Relaxed structures from a DFT study of a free-standing (100) film of 6 cation layers cut from polar orthorhombic (Pca21) ZrO2; polar axis c, with 1 H2O taken up on each face per 26 Å² cell

They can include metastable forms, forms that only their symmetry keeps from distorting, and reference structures, such as a clean host or a free molecule. Many lattices were held, and may come from another functional. Learned potentials proposed many of the starting structures, and made any amorphous part.

A film (4 H, 26 O and 12 Zr atoms), relaxed in r2SCAN+rVV10:
42
Lattice="5.0622 0 0 0 5.0847 0 0 0 30.8" pbc="T T F"
H 3.426 4.376 6.992
O 2.817 4.892 7.522
H 0.941 1.084 7.595
O 2.208 2.332 7.756
O 0.253 0.453 7.911
Zr 1.379 3.823 8.721
Zr 3.572 1.3 8.864
O 4.647 3.075 9.296
O 2.292 0.049 10.048
O 2.358 2.583 10.313
O 4.715 0.532 10.66
Zr 3.72 3.849 11.263
Zr 1.322 1.258 11.602
O 0.318 3.087 12.107
O 2.707 5.07 12.647
O 2.682 2.53 12.901
O 0.316 0.532 13.354
Zr 1.333 3.796 13.917
Zr 3.689 1.256 14.239
O 4.702 3.076 14.782
O 2.323 5.073 15.277
O 2.323 2.53 15.522
O 4.702 0.534 16.017
Zr 3.689 3.798 16.561
Zr 1.333 1.253 16.882
O 0.317 3.074 17.445
O 2.683 5.072 17.898
O 2.708 2.527 18.153
O 0.318 0.544 18.693
Zr 1.323 3.8 19.198
Zr 3.72 1.306 19.537
O 4.716 3.073 20.139
O 2.358 0.039 20.487
O 2.293 2.59 20.752
O 4.648 0.531 21.504
Zr 3.573 3.841 21.936
Zr 1.38 1.279 22.079
O 0.254 2.994 22.889
O 2.209 4.873 23.044
H 0.942 3.625 23.205
O 2.818 2.349 23.279
H 3.427 1.832 23.808

A film (4 H, 26 O and 12 Zr atoms), relaxed in r2SCAN+rVV10:
42
Lattice="5.0622 0 0 0 5.0847 0 0 0 30.8" pbc="T T F"
H 3.448 4.382 6.987
O 2.838 4.901 7.515
H 0.962 1.092 7.587
O 2.23 2.341 7.749
O 0.274 0.461 7.904
Zr 1.4 3.831 8.715
Zr 3.593 1.309 8.857
O 4.668 3.083 9.289
O 2.314 0.058 10.041
O 2.379 2.592 10.306
O 4.737 0.541 10.653
Zr 3.743 3.857 11.255
Zr 1.344 1.266 11.595
O 0.341 3.095 12.099
O 2.731 5.078 12.64
O 2.706 2.539 12.893
O 0.34 0.54 13.346
Zr 1.358 3.805 13.91
Zr 3.71 1.263 14.23
O 4.727 3.083 14.774
O 2.347 5.081 15.27
O 2.35 2.538 15.513
O 4.726 0.542 16.006
Zr 3.721 3.804 16.55
Zr 1.35 1.267 16.874
O 0.346 3.084 17.434
O 2.709 5.084 17.889
O 2.738 2.538 18.146
O 0.334 0.538 18.675
Zr 1.371 3.824 19.193
Zr 3.721 1.281 19.521
O 4.776 3.038 20.133
O 2.373 0.052 20.486
O 2.354 2.606 20.738
O 4.673 0.51 21.485
Zr 3.731 3.789 21.906
Zr 1.33 1.437 22.071
O 0.268 2.985 22.799
O 2.197 4.896 23.111
O 2.831 2.366 23.284
H 1.565 4.178 23.341
H 3.45 1.859 23.813

A film (4 H, 26 O and 12 Zr atoms), relaxed in r2SCAN+rVV10:
42
Lattice="5.0622 0 0 0 5.0847 0 0 0 30.8" pbc="T T F"
H 3.453 4.401 6.98
H 1.567 1.635 7.451
O 2.834 4.908 7.507
O 2.199 2.354 7.681
O 0.271 0.443 7.991
Zr 1.332 3.98 8.72
Zr 3.734 1.247 8.885
O 4.676 3.053 9.307
O 2.358 0.064 10.053
O 2.376 2.595 10.305
O 4.779 0.496 10.657
Zr 3.725 3.823 11.269
Zr 1.374 1.283 11.598
O 0.338 3.08 12.116
O 2.742 5.081 12.645
O 2.714 2.542 12.902
O 0.351 0.541 13.356
Zr 1.357 3.81 13.918
Zr 3.724 1.26 14.24
O 4.733 3.083 14.786
O 2.356 5.08 15.278
O 2.356 2.538 15.521
O 4.734 0.541 16.014
Zr 3.724 3.803 16.56
Zr 1.358 1.268 16.881
O 0.352 3.084 17.443
O 2.715 0.001 17.898
O 2.743 2.539 18.155
O 0.338 0.538 18.683
Zr 1.376 3.826 19.201
Zr 3.726 1.282 19.53
O 4.781 3.04 20.142
O 2.377 0.054 20.494
O 2.359 2.608 20.746
O 4.678 0.512 21.492
Zr 3.735 3.792 21.915
Zr 1.333 1.44 22.079
O 0.272 2.987 22.808
O 2.2 4.899 23.119
O 2.835 2.368 23.293
H 1.569 4.181 23.348
H 3.454 1.861 23.82
